Relaxed crystal structures

TlY2CuS4 (Cmcm), relaxed in HSE06:
{"group": "Cmcm", "cell": {"a": 3.965, "b": 13.554, "c": 13.76}, "sites": [["Tl", "4c", 0, 0.1066, 0.25], ["Y", "8f", 0, 0.366, 0.0624], ["Cu", "4c", 0, 0.8341, 0.25], ["S", "4a", 0, 0, 0], ["S", "4c", 0, 0.428, 0.25], ["S", "8f", 0, 0.2612, 0.6086]]}

RbSm2CuSe4 (Cmcm), relaxed in HSE06:
{"group": "Cmcm", "cell": {"a": 4.202, "b": 14.464, "c": 14.559}, "sites": [["Rb", "4c", 0, 0.1094, 0.25], ["Sm", "8f", 0, 0.3657, 0.063], ["Cu", "4c", 0, 0.8378, 0.25], ["Se", "4a", 0, 0, 0], ["Se", "4c", 0, 0.4291, 0.25], ["Se", "8f", 0, 0.2618, 0.611]]}

RbSm2CuS4 (Cmcm), relaxed in HSE06:
{"group": "Cmcm", "cell": {"a": 4.054, "b": 13.941, "c": 13.967}, "sites": [["Rb", "4c", 0, 0.107, 0.25], ["Sm", "8f", 0, 0.3657, 0.062], ["Cu", "4c", 0, 0.835, 0.25], ["S", "4a", 0, 0, 0], ["S", "4c", 0, 0.4244, 0.25], ["S", "8f", 0, 0.2598, 0.6101]]}

KY2CuS4 (Cmcm), relaxed in HSE06:
{"group": "Cmcm", "cell": {"a": 3.961, "b": 13.449, "c": 13.733}, "sites": [["K", "4c", 0, 0.1093, 0.25], ["Y", "8f", 0, 0.3658, 0.063], ["Cu", "4c", 0, 0.837, 0.25], ["S", "4a", 0, 0, 0], ["S", "4c", 0, 0.4307, 0.25], ["S", "8f", 0, 0.2626, 0.6098]]}

TlY2CuSe4 (Cmcm), relaxed in HSE06:
{"group": "Cmcm", "cell": {"a": 4.113, "b": 14.056, "c": 14.335}, "sites": [["Tl", "4c", 0, 0.1108, 0.25], ["Y", "8f", 0, 0.3659, 0.0639], ["Cu", "4c", 0, 0.8383, 0.25], ["Se", "4a", 0, 0, 0], ["Se", "4c", 0, 0.4344, 0.25], ["Se", "8f", 0, 0.2641, 0.6105]]}
